Relaxed structures from a DFT study of one Cr atom on free-standing monolayer 1H-WS2 with one S vacancy in the upper face

They can include metastable forms and reference structures, such as a clean host or a free molecule. Learned potentials proposed many of the starting structures, and made any amorphous part.

A slab (CrS53W27, net moment 2 μB), relaxed in r2SCAN+rVV10:
81
Lattice="14.2655 8.2362 0 -14.2655 8.2362 0 0 0 17" pbc="T T F"
S -0.001 0.027 6.668
S -1.593 2.791 6.726
S 1.592 2.78 6.735
S -11.051 8.242 6.715
S 11.044 8.238 6.709
S -4.762 2.769 6.785
S 4.759 2.768 6.79
S -9.495 5.497 6.782
S -6.331 5.51 6.8
S -3.17 5.512 6.801
S 0 5.52 6.794
S 3.167 5.508 6.804
S 6.329 5.508 6.803
S 9.495 5.496 6.783
S -7.909 8.255 6.793
S -4.744 8.257 6.814
S -1.582 8.261 6.816
S 1.581 8.26 6.817
S 4.743 8.254 6.814
S 7.906 8.253 6.792
S -6.338 10.996 6.804
S -3.159 11.004 6.81
S -0.001 11.005 6.812
S 3.159 11.002 6.809
S 6.336 10.995 6.802
S -1.569 13.748 6.759
S 1.571 13.746 6.757
W -12.668 9.122 8.227
W 12.659 9.136 8.214
W -3.165 3.663 8.342
W -0.001 3.651 8.312
W 3.162 3.66 8.347
W -11.1 6.437 8.311
W 11.1 6.439 8.31
W -9.515 9.165 8.339
W 9.512 9.166 8.335
W 0.007 14.747 8.285
W -6.34 3.677 8.36
W 6.339 3.676 8.363
W -7.923 6.424 8.355
W -4.749 6.421 8.372
W -1.584 6.419 8.368
W 1.582 6.418 8.369
W 4.747 6.419 8.373
W 7.922 6.424 8.356
W -6.338 9.169 8.37
W -3.164 9.178 8.38
W 0 9.177 8.381
W 3.163 9.176 8.379
W 6.336 9.168 8.369
W -4.752 11.918 8.364
W -1.576 11.942 8.364
W 1.576 11.941 8.363
W 4.752 11.917 8.362
S -1.545 2.664 9.864
S 1.54 2.66 9.867
S -4.746 2.752 9.909
S 4.744 2.751 9.913
S -9.529 5.524 9.903
S -6.343 5.506 9.926
S -3.161 5.483 9.925
S -0.001 5.468 9.909
S 3.158 5.482 9.928
S 6.342 5.506 9.928
S 9.53 5.526 9.904
S -11.155 8.245 9.87
S -7.94 8.253 9.919
S -4.753 8.254 9.937
S -1.583 8.25 9.94
S 1.582 8.25 9.94
S 4.752 8.253 9.937
S 7.939 8.254 9.917
S 11.156 8.25 9.865
S -6.339 11.003 9.929
S -3.16 11.025 9.933
S 0 11.026 9.934
S 3.161 11.024 9.932
S 6.339 11.003 9.927
S -1.551 13.845 9.882
S 1.557 13.841 9.884
Cr -0.037 0.297 10.332

A slab (CrS53W27, net moment 2 μB), relaxed in r2SCAN+rVV10:
81
Lattice="14.2655 8.2362 0 -14.2655 8.2362 0 0 0 17" pbc="T T F"
Cr -1.623 0.936 6.122
S -1.602 2.813 7.633
S -14.237 8.218 7.57
S 11.029 8.215 7.634
S 1.603 2.724 7.687
S 4.76 2.747 7.742
S -4.776 2.756 7.712
S -9.499 5.484 7.719
S -6.342 5.5 7.739
S -3.179 5.513 7.73
S 0.009 5.503 7.726
S 3.171 5.487 7.744
S 6.334 5.487 7.75
S -7.925 8.244 7.743
S -1.585 8.242 7.749
S 7.901 8.231 7.73
S -11.083 8.251 7.68
S -3.167 10.981 7.744
S 0 10.974 7.742
S 3.164 10.975 7.743
S 6.331 10.977 7.739
S -4.762 13.712 7.726
S -1.558 13.72 7.686
S 1.579 13.706 7.678
S -4.757 8.246 7.755
S 1.585 8.238 7.752
S 4.746 8.231 7.755
S -6.343 10.979 7.753
W -1.569 0.908 9.141
W 0.005 3.627 9.243
W -11.111 6.414 9.247
W -12.725 9.073 9.197
W -3.138 14.653 9.243
W 0.047 14.716 9.195
W 3.16 3.64 9.289
W -6.344 3.662 9.292
W -3.177 3.655 9.263
W 6.338 3.658 9.314
W -7.933 6.409 9.298
W -4.756 6.408 9.307
W -1.584 6.399 9.297
W 1.585 6.399 9.305
W 4.75 6.399 9.316
W 7.932 6.407 9.297
W -9.529 9.148 9.294
W 6.338 9.15 9.308
W -6.346 9.153 9.317
W -3.167 9.158 9.316
W 0 9.153 9.313
W 3.165 9.154 9.317
W 9.511 9.159 9.263
W -4.75 11.9 9.305
W -1.573 11.914 9.288
W 1.578 11.913 9.293
W 4.748 11.9 9.298
S 1.533 2.639 10.8
S -4.743 2.737 10.84
S -1.554 2.658 10.775
S -0.001 5.441 10.84
S -9.539 5.507 10.842
S 9.552 5.516 10.84
S -11.188 8.218 10.82
S 11.188 8.253 10.773
S -1.518 13.823 10.799
S 1.555 13.813 10.82
S 4.735 2.734 10.865
S -6.347 5.488 10.863
S -3.163 5.465 10.854
S 3.156 5.463 10.87
S 6.349 5.492 10.873
S -7.951 8.234 10.868
S -4.755 8.237 10.878
S -1.583 8.226 10.872
S 1.581 8.229 10.877
S 4.754 8.235 10.878
S 7.951 8.241 10.854
S -6.337 10.987 10.877
S -3.154 11.006 10.87
S -0.001 11.003 10.864
S 3.159 11.003 10.868
S 6.338 10.988 10.863

A slab (CrS53W27, net moment 2 μB), relaxed in r2SCAN+rVV10:
81
Lattice="14.2655 8.2362 0 -14.2655 8.2362 0 0 0 17" pbc="T T F"
Cr 12.606 7.278 6.113
S 0.016 0.009 7.572
S 1.601 2.733 7.7
S -4.774 2.766 7.735
S -1.606 2.78 7.659
S -9.495 5.486 7.729
S -3.18 5.502 7.745
S 0.003 5.507 7.729
S 9.503 5.487 7.726
S 7.907 8.239 7.741
S -11.098 8.257 7.7
S 11.063 8.275 7.663
S -3.178 10.965 7.741
S 0.008 10.955 7.734
S 3.175 10.968 7.744
S -1.568 13.68 7.663
S 1.605 13.692 7.659
S 4.756 2.746 7.755
S -6.343 5.499 7.755
S 3.173 5.483 7.755
S 6.335 5.487 7.76
S -7.931 8.243 7.755
S -4.763 8.237 7.763
S -1.589 8.235 7.752
S 1.591 8.23 7.754
S 4.752 8.229 7.763
S -6.347 10.979 7.76
S 6.337 10.979 7.752
W 1.503 0.868 9.216
W -1.518 0.954 9.163
W 11.127 6.424 9.239
W 0.066 14.681 9.163
W -0.009 3.642 9.251
W 3.157 3.641 9.306
W -6.344 3.667 9.312
W -3.164 3.654 9.285
W 6.337 3.659 9.324
W -7.934 6.41 9.312
W -4.757 6.405 9.321
W -1.586 6.4 9.306
W 1.584 6.396 9.312
W 4.752 6.399 9.326
W 7.934 6.411 9.305
W 0.003 9.145 9.312
W 6.34 9.15 9.319
W -9.534 9.15 9.306
W -6.349 9.152 9.326
W -3.172 9.152 9.319
W 3.169 9.151 9.321
W 9.506 9.168 9.28
W -4.747 11.903 9.304
W -1.573 11.885 9.28
W 1.582 11.906 9.285
W 4.75 11.9 9.306
W 3.149 14.644 9.251
S -1.538 2.676 10.815
S 1.52 2.656 10.819
S 9.563 5.522 10.839
S -11.206 8.225 10.819
S 11.203 8.263 10.77
S -1.508 13.807 10.769
S 1.548 13.803 10.815
S -4.743 2.74 10.859
S 4.735 2.734 10.878
S -6.349 5.493 10.88
S -3.161 5.469 10.87
S -0.003 5.452 10.851
S 3.156 5.466 10.88
S 6.353 5.494 10.881
S -7.954 8.236 10.88
S -4.757 8.237 10.887
S -1.583 8.229 10.876
S 1.582 8.228 10.88
S 4.755 8.235 10.887
S 7.952 8.242 10.869
S -6.331 10.991 10.881
S -3.152 11.003 10.868
S 0.001 10.996 10.859
S 3.156 11.001 10.869
S 6.335 10.988 10.876
S 4.72 13.744 10.851

A slab (CrS53W27, net moment 2 μB), relaxed in r2SCAN+rVV10:
81
Lattice="14.2655 8.2362 0 -14.2655 8.2362 0 0 0 17" pbc="T T F"
S -1.594 2.799 6.709
S 11.07 8.23 6.727
S 14.259 8.233 6.668
S -1.593 13.714 6.735
S 1.62 13.695 6.715
S -4.761 2.749 6.785
S 1.593 2.731 6.758
S 4.753 2.744 6.812
S -9.489 5.484 6.781
S -6.335 5.498 6.802
S -3.176 5.509 6.792
S 0.006 5.512 6.783
S 3.174 5.48 6.81
S 6.338 5.486 6.817
S 9.503 5.486 6.794
S -11.1 8.249 6.756
S -7.93 8.245 6.809
S -4.759 8.248 6.815
S -1.587 8.247 6.803
S 1.592 8.237 6.805
S 4.76 8.226 6.815
S 7.925 8.235 6.802
S -6.344 10.983 6.817
S -3.168 10.985 6.805
S 0 10.977 6.79
S 3.18 10.968 6.794
S 6.347 10.973 6.801
W -1.565 0.951 8.214
W 0.05 14.656 8.227
W -0.008 3.65 8.31
W -3.163 3.662 8.335
W 11.121 6.422 8.312
W -12.75 9.102 8.284
W 9.529 9.155 8.343
W -1.571 11.914 8.347
W 1.589 11.904 8.339
W 3.159 14.64 8.31
W 3.154 3.639 8.363
W -6.336 3.662 8.36
W 6.336 3.658 8.381
W -7.926 6.408 8.362
W -4.753 6.411 8.369
W -1.584 6.41 8.356
W 1.586 6.402 8.364
W 4.754 6.397 8.38
W 7.933 6.408 8.368
W -9.535 9.147 8.363
W 6.349 9.149 8.372
W -6.347 9.155 8.38
W -3.167 9.161 8.374
W 0.004 9.155 8.364
W 3.175 9.15 8.37
W -4.749 11.903 8.37
W 4.759 11.896 8.355
S -4.738 2.744 9.909
S -1.548 2.696 9.865
S 1.518 2.666 9.881
S 4.735 2.733 9.934
S -6.341 5.491 9.927
S -3.16 5.479 9.918
S -0.002 5.466 9.904
S 3.156 5.47 9.933
S 6.348 5.491 9.94
S 9.548 5.513 9.91
S -11.19 8.214 9.883
S -7.948 8.233 9.932
S -4.753 8.24 9.937
S -1.579 8.236 9.928
S 1.585 8.235 9.93
S 4.759 8.235 9.937
S 7.955 8.242 9.925
S 11.204 8.252 9.864
S -6.336 10.987 9.941
S -3.15 11.006 9.928
S 0.008 10.999 9.914
S 3.167 10.996 9.919
S 6.344 10.986 9.926
S 4.735 13.736 9.903
S -1.515 13.819 9.868
S 1.566 13.785 9.87
Cr 14.007 8.127 10.332

A slab (CrS53W27, net moment 2 μB), relaxed in r2SCAN+rVV10:
81
Lattice="14.2655 8.2362 0 -14.2655 8.2362 0 0 0 17" pbc="T T F"
S -10.83 8.098 6.749
S 10.828 8.098 6.749
S -7.806 8.208 6.947
S 7.804 8.208 6.947
S -4.829 13.662 6.95
S 4.827 13.662 6.949
S -0.001 0.057 6.98
S -1.563 2.767 7.031
S 1.561 2.767 7.032
S 4.775 2.756 6.96
S -6.292 5.481 6.98
S -3.147 5.496 7.015
S 3.145 5.495 7.015
S 6.289 5.481 6.98
S -0.001 5.633 6.967
S -4.695 8.237 7.003
S 4.693 8.236 7.003
S -1.575 8.281 7.037
S 1.573 8.281 7.037
S -6.332 10.961 6.977
S -3.148 11.002 7.006
S -0.001 11.015 7.03
S 3.146 11.002 7.006
S 6.329 10.961 6.976
S 9.489 10.992 6.96
S -1.558 13.754 6.973
S 1.556 13.753 6.973
W -12.246 8.975 8.371
W 12.244 8.976 8.371
W -3.193 3.647 8.548
W 3.191 3.647 8.548
W -11.018 6.387 8.473
W -7.879 6.388 8.525
W 7.877 6.388 8.525
W 11.016 6.387 8.473
W -9.399 9.12 8.485
W -6.29 9.138 8.548
W 6.288 9.138 8.548
W 9.397 9.12 8.484
W -7.923 11.882 8.537
W -4.771 11.882 8.548
W 4.769 11.882 8.548
W 7.921 11.882 8.536
W 0 14.76 8.516
W -0.001 3.958 8.609
W -4.726 6.406 8.568
W 4.724 6.405 8.569
W -1.58 6.451 8.603
W 1.578 6.451 8.603
W -3.156 9.187 8.587
W -0.001 9.198 8.605
W 3.154 9.187 8.587
W -1.584 11.953 8.572
W 1.582 11.953 8.572
Cr -0.001 1.618 8.65
S -1.579 2.596 10.067
S 1.576 2.596 10.067
S -9.477 5.477 10.083
S -6.326 5.474 10.107
S -3.169 5.459 10.137
S 3.167 5.459 10.137
S 6.324 5.474 10.108
S 9.475 5.478 10.083
S -10.945 8.163 10.099
S -7.866 8.214 10.093
S -4.73 8.237 10.138
S 4.728 8.237 10.138
S 7.864 8.214 10.093
S 10.942 8.164 10.099
S -9.486 10.942 10.088
S 9.484 10.942 10.088
S -6.343 10.97 10.113
S -3.17 11.035 10.137
S 3.168 11.035 10.137
S 6.34 10.97 10.113
S -0.001 11.055 10.148
S -1.583 13.865 10.075
S 1.582 13.865 10.076
S -1.593 8.288 10.167
S 1.591 8.288 10.167
S -0.001 5.626 10.251

A slab (CrS53W27, net moment 2 μB), relaxed in r2SCAN+rVV10:
81
Lattice="14.2655 8.2362 0 -14.2655 8.2362 0 0 0 17" pbc="T T F"
S 1.615 2.94 6.843
S -1.71 13.655 6.841
S -3.224 10.939 6.948
S 1.637 13.664 6.929
S -1.564 2.74 6.998
S -4.742 2.758 7.032
S 4.778 2.793 6.952
S -9.522 5.508 7.014
S -6.36 5.5 7.025
S -3.182 5.49 7.004
S 6.352 5.537 6.981
S 9.484 5.505 6.977
S -0.007 5.554 6.975
S 3.201 5.598 6.955
S -4.784 8.22 6.993
S -1.602 8.24 6.979
S -11.096 8.266 6.988
S -7.946 8.254 6.995
S 1.6 8.276 6.984
S 4.78 8.294 7.004
S 7.946 8.276 7.011
S 11.136 8.258 7.004
S -6.354 10.984 6.974
S 0.001 10.962 6.969
S 3.176 10.993 7.012
S 6.345 11.013 7.027
S -14.104 8.27 7.276
Cr 1.805 1.315 8.359
W -0.079 14.386 8.406
W 0.036 3.715 8.511
W 6.345 3.697 8.534
W 3.197 3.766 8.495
W 1.597 6.454 8.537
W -3.197 9.144 8.542
W -9.526 9.214 8.529
W -0.01 9.153 8.541
W -1.641 11.849 8.495
W -4.77 11.894 8.53
W -3.167 14.626 8.521
W -1.572 0.94 8.603
W -6.336 3.677 8.592
W -3.14 3.673 8.575
W -7.955 6.433 8.58
W -4.764 6.41 8.574
W -1.596 6.427 8.552
W 7.928 6.432 8.555
W 4.774 6.46 8.551
W -6.358 9.163 8.555
W 3.177 9.176 8.571
W 6.358 9.183 8.583
W 9.541 9.154 8.579
W 1.568 11.891 8.558
W 4.747 11.923 8.588
W 3.138 14.62 8.568
W -13.57 8.074 9.721
S 1.622 2.808 10.033
S -1.507 2.746 10.134
S -4.727 2.755 10.141
S 4.748 2.812 10.083
S -9.536 5.521 10.149
S -6.355 5.517 10.144
S -3.16 5.502 10.134
S 0.012 5.524 10.094
S 3.184 5.548 10.103
S 6.348 5.518 10.113
S -4.774 8.246 10.123
S -1.599 8.249 10.11
S 7.95 8.249 10.139
S 11.162 8.203 10.138
S -11.189 8.298 10.07
S -7.964 8.284 10.119
S 1.577 8.26 10.118
S 4.768 8.267 10.136
S -6.35 11.002 10.105
S -3.199 10.97 10.097
S -0.046 10.974 10.09
S 3.152 10.999 10.14
S -4.751 13.727 10.095
S -1.621 13.664 10.065
S 6.341 11.007 10.154
S 1.516 13.767 10.159

A slab (CrS53W27), relaxed in r2SCAN+rVV10:
81
Lattice="14.2655 8.2362 0 -14.2655 8.2362 0 0 0 17" pbc="T T F"
S 1.628 2.935 6.843
S -1.697 13.65 6.841
S -3.211 10.934 6.948
S 1.65 13.659 6.929
S -1.551 2.735 6.998
S -4.729 2.753 7.032
S 4.791 2.788 6.952
S -9.51 5.503 7.014
S -6.347 5.495 7.025
S -3.169 5.485 7.004
S 0.006 5.549 6.974
S 6.365 5.532 6.981
S 9.497 5.5 6.977
S 3.214 5.593 6.955
S -7.934 8.249 6.995
S -4.772 8.215 6.993
S -1.589 8.235 6.98
S -11.083 8.261 6.989
S 1.612 8.271 6.984
S 4.793 8.288 7.004
S 7.959 8.271 7.011
S 11.149 8.253 7.004
S -6.341 10.979 6.974
S 0.013 10.957 6.969
S 3.19 10.988 7.011
S 6.358 11.008 7.027
S -14.09 8.265 7.277
Cr 1.817 1.31 8.36
W -0.066 14.38 8.407
W 0.049 3.71 8.511
W 6.359 3.692 8.534
W 3.21 3.761 8.495
W 1.61 6.449 8.537
W -3.184 9.139 8.542
W 0.003 9.148 8.542
W -9.513 9.208 8.53
W -1.628 11.844 8.495
W -4.757 11.889 8.53
W -3.154 14.621 8.521
W -1.559 0.935 8.603
W -6.323 3.672 8.592
W -3.127 3.668 8.575
W -7.942 6.428 8.58
W -4.751 6.405 8.574
W -1.584 6.422 8.552
W 7.941 6.427 8.555
W 4.787 6.454 8.551
W 9.554 9.149 8.579
W -6.345 9.158 8.555
W 3.19 9.17 8.571
W 6.371 9.178 8.583
W 1.581 11.886 8.558
W 4.76 11.917 8.588
W 3.151 14.615 8.568
W -13.558 8.069 9.721
S 1.635 2.804 10.033
S -4.714 2.75 10.141
S -1.495 2.741 10.134
S 4.761 2.807 10.083
S -9.523 5.516 10.149
S -6.342 5.511 10.144
S -3.147 5.497 10.134
S 0.025 5.52 10.094
S 3.196 5.544 10.103
S 6.361 5.513 10.113
S -4.761 8.241 10.123
S -1.586 8.244 10.111
S 7.963 8.244 10.139
S 11.175 8.198 10.138
S -11.176 8.293 10.071
S -7.952 8.278 10.119
S 1.59 8.255 10.118
S 4.781 8.262 10.136
S -6.337 10.997 10.105
S -3.186 10.965 10.097
S -0.033 10.968 10.091
S 3.165 10.994 10.14
S -4.738 13.722 10.095
S -1.608 13.659 10.065
S 6.354 11.002 10.154
S 1.529 13.761 10.159

A slab (CrS53W27), relaxed in r2SCAN+rVV10:
81
Lattice="14.2655 8.2362 0 -14.2655 8.2362 0 0 0 17" pbc="T T F"
S 1.525 3.242 6.71
S -10.696 7.937 6.71
Cr 1.984 1.146 6.976
S 4.785 2.763 6.996
S 14.247 8.225 6.998
S -1.637 2.761 7.062
S -6.315 5.471 7.14
S -3.182 5.505 7.145
S 6.354 5.517 7.101
S 9.519 5.496 7.118
S -0.056 5.585 7.11
S 3.196 5.596 7.072
S -7.822 8.206 7.072
S -4.728 8.232 7.148
S 7.924 8.244 7.14
S 1.581 8.269 7.14
S 4.765 8.262 7.149
S 11.071 8.253 7.075
S -6.311 10.981 7.101
S -3.164 10.977 7.141
S -0.008 10.969 7.145
S 3.176 10.964 7.145
S 9.496 10.982 7.145
S 4.808 13.631 7.11
S -1.583 13.697 7.075
S 1.572 13.675 7.062
S -1.593 8.259 7.158
S 6.356 10.963 7.158
W 3.144 3.682 8.516
W -9.506 9.119 8.515
W -1.567 0.926 8.595
W -0.016 3.675 8.584
W 6.335 3.658 8.621
W 11.132 6.427 8.648
W 3.174 14.621 8.584
W 0.018 14.653 8.595
W -3.174 3.659 8.689
W -7.913 6.396 8.668
W -4.755 6.406 8.717
W -1.605 6.428 8.713
W 1.582 6.422 8.668
W 4.764 6.414 8.679
W 7.934 6.407 8.686
W 6.352 9.145 8.723
W 9.52 9.148 8.694
W -6.329 9.156 8.679
W -3.17 9.165 8.724
W -0.002 9.158 8.72
W 3.17 9.152 8.717
W -4.75 11.904 8.686
W -1.583 11.907 8.694
W 1.582 11.894 8.69
W 4.763 11.869 8.713
W 7.93 11.892 8.72
W 1.198 0.692 8.998
S 4.689 2.707 10.089
S -1.532 2.704 10.187
S 1.55 2.74 10.161
S 3.164 5.43 10.183
S -9.538 5.508 10.212
S 0.001 5.459 10.212
S 6.338 5.458 10.226
S 9.545 5.511 10.231
S -11.119 8.209 10.161
S 11.189 8.243 10.212
S -7.981 8.261 10.183
S -6.371 10.996 10.226
S -1.533 13.805 10.212
S 1.575 13.795 10.187
S -6.356 5.5 10.271
S -3.169 5.476 10.278
S -4.771 8.248 10.274
S -1.588 8.246 10.29
S 1.585 8.219 10.271
S 4.757 8.217 10.274
S 7.95 8.218 10.271
S -3.174 11.012 10.271
S -0.002 11.001 10.27
S 3.157 10.99 10.278
S 6.347 10.975 10.29
S 9.526 10.97 10.27

A slab (CrS53W27), relaxed in r2SCAN+rVV10:
81
Lattice="14.2655 8.2362 0 -14.2655 8.2362 0 0 0 17" pbc="T T F"
S -0.004 15.86 5.827
Cr 0.004 0.765 7.335
S -1.549 2.647 8.011
S 1.547 2.648 8.011
S 4.754 2.744 8.047
S -9.519 5.51 8.034
S -6.342 5.5 8.043
S -3.165 5.471 8.041
S -0.001 5.463 8.041
S 3.163 5.471 8.041
S 6.34 5.5 8.043
S 9.517 5.51 8.033
S -7.937 8.25 8.045
S -4.75 8.245 8.043
S -1.584 8.241 8.035
S 1.581 8.241 8.035
S 4.748 8.245 8.043
S 7.935 8.25 8.045
S -11.144 8.267 8.039
S 11.142 8.267 8.038
S -6.337 10.991 8.042
S -3.155 11.013 8.032
S -0.001 11.01 8.026
S 3.153 11.013 8.032
S 6.336 10.991 8.042
S 9.509 10.98 8.046
S -1.542 13.815 8.005
S 1.54 13.815 8.005
W -0.001 14.883 9.506
W -3.156 3.629 9.602
W -0.001 3.607 9.6
W 3.155 3.629 9.602
W -6.341 3.668 9.605
W 6.339 3.668 9.605
W -11.125 6.441 9.581
W -7.933 6.419 9.604
W -4.748 6.406 9.601
W -1.582 6.397 9.595
W 1.58 6.397 9.595
W 4.746 6.406 9.601
W 7.931 6.419 9.604
W 11.123 6.442 9.58
W -12.754 9.066 9.614
W 12.751 9.065 9.613
W -9.527 9.16 9.613
W -6.341 9.159 9.605
W -3.16 9.173 9.597
W -0.001 9.169 9.592
W 3.158 9.173 9.597
W 6.339 9.159 9.605
W 9.525 9.16 9.613
W -4.744 11.916 9.596
W 4.742 11.916 9.596
W -1.564 11.954 9.582
W 1.562 11.954 9.582
S -0.001 5.462 11.15
S -0.001 11.022 11.146
S -1.496 13.859 11.109
S 1.494 13.859 11.109
S -1.547 2.671 11.163
S 1.545 2.672 11.163
S -4.746 2.753 11.169
S 4.744 2.754 11.169
S -9.538 5.511 11.154
S -6.341 5.501 11.165
S -3.16 5.469 11.158
S 3.158 5.469 11.158
S 6.339 5.501 11.165
S 9.536 5.511 11.153
S -11.152 8.229 11.173
S -7.932 8.245 11.17
S -4.743 8.246 11.16
S -1.58 8.243 11.154
S 1.578 8.243 11.154
S 4.741 8.246 11.16
S 7.929 8.245 11.17
S 11.15 8.229 11.172
S -6.33 10.995 11.163
S -3.143 11.024 11.153
S 3.141 11.023 11.153
S 6.328 10.995 11.163

A slab (CrS53W27), relaxed in r2SCAN+rVV10:
81
Lattice="14.2655 8.2362 0 -14.2655 8.2362 0 0 0 17" pbc="T T F"
S 1.586 2.96 6.773
S 0.014 16.455 6.832
S -1.65 13.705 6.916
S -4.756 2.754 7.024
S -1.596 2.752 6.951
S 4.769 2.759 6.991
S -9.499 5.492 7.049
S -6.34 5.498 7.044
S -3.174 5.509 7.01
S 3.191 5.541 7.009
S 6.339 5.52 7.028
S 9.49 5.508 7.007
S -0.007 5.583 6.967
S -11.066 8.221 7.003
S -7.922 8.242 7.029
S -4.757 8.246 7.027
S -1.582 8.275 7.02
S 1.603 8.281 7.032
S 7.94 8.261 7.041
S 11.129 8.261 6.995
S -6.346 10.993 7.02
S -3.184 10.986 7.009
S 0.027 11.006 7.029
S 1.643 13.718 6.997
S 4.765 8.269 7.054
S 3.166 11.005 7.067
S 6.345 10.992 7.057
Cr 1.556 1.131 8.095
W 0 14.626 8.443
W -1.457 0.895 8.5
W -0.012 3.703 8.458
W 3.151 3.656 8.512
W 11.109 6.424 8.536
W -6.325 3.669 8.607
W -3.151 3.662 8.556
W 6.333 3.681 8.578
W -7.925 6.418 8.608
W -4.746 6.417 8.592
W -1.584 6.432 8.566
W 1.584 6.431 8.566
W 4.758 6.426 8.599
W 7.932 6.424 8.591
W -9.515 9.183 8.569
W -6.34 9.165 8.59
W -3.172 9.171 8.585
W 0.005 9.177 8.592
W 3.176 9.173 8.621
W 6.358 9.165 8.618
W 9.555 9.164 8.584
W -4.758 11.916 8.574
W -1.588 11.915 8.55
W 1.576 11.942 8.615
W 4.764 11.911 8.624
W 3.181 14.628 8.618
S 1.49 2.563 9.927
W -13.363 8.134 10.043
S -1.508 2.713 10.067
S -4.709 2.751 10.148
S 4.718 2.77 10.118
S -3.145 5.486 10.136
S 0.003 5.476 10.096
S 3.147 5.462 10.117
S 9.537 5.516 10.128
S 11.23 8.246 10.101
S -1.585 8.251 10.145
S -6.344 11.005 10.143
S -3.166 11.013 10.135
S -0.024 11.013 10.15
S -1.565 13.779 10.071
S -9.492 5.493 10.184
S -6.324 5.506 10.164
S 6.344 5.502 10.154
S -11.023 8.187 10.227
S 1.579 8.242 10.159
S 4.764 8.245 10.178
S 7.973 8.248 10.161
S -7.931 8.266 10.151
S -4.75 8.252 10.152
S 3.16 11.012 10.184
S 6.361 10.992 10.182
S 1.537 13.851 10.22

A slab (CrS53W27), relaxed in r2SCAN+rVV10:
81
Lattice="14.2655 8.2362 0 -14.2655 8.2362 0 0 0 17" pbc="T T F"
S -0.009 0.029 6.833
S -10.91 8.137 6.773
S 11.043 8.198 6.916
S -4.722 2.764 7.029
S -1.566 2.808 6.997
S 1.586 2.785 7.003
S 4.773 2.758 6.992
S -6.294 5.491 7.033
S 0.005 5.508 7.05
S 3.175 5.497 7.03
S 6.346 5.487 7.021
S -7.873 8.237 7.01
S 1.59 8.24 7.045
S 4.761 8.236 7.028
S 7.921 8.229 7.009
S -6.317 10.973 7.029
S -3.143 10.99 7.041
S 0.005 10.984 7.025
S 3.182 10.976 7.011
S 6.373 10.972 7.02
S -4.752 13.708 7.007
S 1.584 13.721 6.951
S 4.831 13.682 6.967
S -1.548 13.751 6.995
S -3.154 5.483 7.068
S -4.724 8.236 7.055
S -1.575 8.242 7.057
Cr -12.508 9.025 8.095
W -1.6 0.931 8.444
W -9.524 9.144 8.513
W 3.199 14.618 8.458
W -3.149 14.652 8.536
W 0.045 14.771 8.5
W -3.137 3.638 8.616
W 3.194 3.647 8.57
W -6.317 3.659 8.593
W -0.009 3.684 8.618
W -7.905 6.4 8.567
W -4.735 6.407 8.622
W -1.57 6.413 8.624
W 1.594 6.407 8.609
W 4.766 6.406 8.591
W 7.939 6.401 8.575
W 6.355 9.147 8.586
W 9.523 9.147 8.551
W -6.322 9.151 8.601
W -3.151 9.168 8.619
W 0.013 9.168 8.608
W 3.183 9.161 8.593
W -7.913 11.887 8.579
W -4.737 11.901 8.592
W -1.553 11.937 8.585
W 1.595 11.92 8.557
W 4.777 11.892 8.567
S -11.301 8.252 9.928
W 0.361 0.84 10.044
S -9.523 5.509 10.097
S 6.357 5.484 10.144
S 9.544 5.509 10.129
S -7.963 8.238 10.119
S 7.953 8.231 10.136
S 11.15 8.235 10.071
S -9.509 10.944 10.119
S 0.026 11.026 10.148
S 3.177 11.013 10.137
S 6.351 10.982 10.146
S -1.51 13.846 10.102
S 1.595 13.818 10.067
S -1.503 2.65 10.22
S 1.577 2.838 10.227
S -6.34 5.49 10.16
S -3.151 5.474 10.184
S 0.01 5.513 10.184
S 3.191 5.478 10.152
S -4.745 8.247 10.179
S 4.77 8.24 10.153
S -1.567 8.256 10.182
S 1.604 8.25 10.165
S -6.33 10.987 10.155
S -3.137 11.025 10.162
S 9.524 10.952 10.15

A slab (CrS53W27, net moment 2 μB), relaxed in r2SCAN+rVV10:
81
Lattice="14.2655 8.2362 0 -14.2655 8.2362 0 0 0 17" pbc="T T F"
Cr 0.011 1.9 6.113
S 0.012 16.44 7.571
S -1.623 2.741 7.662
S 1.646 2.74 7.662
S -3.17 5.492 7.741
S 0.012 5.487 7.726
S 3.193 5.493 7.741
S -11.044 8.224 7.659
S -7.9 8.226 7.745
S 7.923 8.225 7.745
S 11.067 8.223 7.659
S -9.471 10.974 7.734
S 9.494 10.974 7.735
S -4.756 13.703 7.729
S -1.555 13.706 7.701
S 1.577 13.706 7.701
S 4.779 13.703 7.729
S -6.328 5.481 7.752
S 6.351 5.482 7.752
S -4.739 8.23 7.764
S -1.573 8.23 7.76
S 1.596 8.23 7.76
S 4.762 8.23 7.763
S -6.32 10.966 7.755
S -3.15 10.97 7.755
S 0.011 10.967 7.756
S 3.173 10.97 7.755
S 6.343 10.966 7.755
W 0.011 3.611 9.238
W -12.67 9.061 9.163
W 12.693 9.061 9.162
W 0.011 14.725 9.217
W -3.175 3.642 9.28
W 3.198 3.642 9.28
W -11.096 6.41 9.251
W -7.919 6.396 9.306
W -4.742 6.393 9.319
W -1.573 6.382 9.304
W 1.596 6.383 9.304
W 4.765 6.393 9.319
W 7.942 6.396 9.306
W -9.508 9.136 9.285
W -6.329 9.14 9.322
W -3.154 9.145 9.326
W 0.011 9.142 9.324
W 3.177 9.145 9.326
W 6.352 9.14 9.322
W 9.531 9.136 9.285
W -7.907 11.884 9.312
W -4.736 11.889 9.312
W -1.563 11.905 9.306
W 1.586 11.905 9.306
W 4.759 11.889 9.312
W 7.93 11.884 9.312
W -3.147 14.647 9.251
S -1.542 2.625 10.769
S 1.565 2.626 10.769
S 0.011 5.416 10.838
S -11.169 8.217 10.815
S 11.192 8.217 10.814
S -1.529 13.815 10.819
S 1.552 13.816 10.819
S -6.336 5.479 10.877
S -3.149 5.451 10.868
S 3.173 5.451 10.868
S 6.359 5.479 10.876
S -7.937 8.226 10.87
S -4.742 8.224 10.887
S -1.57 8.21 10.882
S 1.593 8.21 10.882
S 4.765 8.224 10.887
S 7.961 8.226 10.87
S -9.51 10.96 10.859
S -6.323 10.975 10.88
S -3.144 10.993 10.88
S 0.011 10.992 10.879
S 3.167 10.993 10.88
S 6.346 10.975 10.88
S 9.533 10.96 10.859
S -4.712 13.736 10.851
S 4.735 13.736 10.851
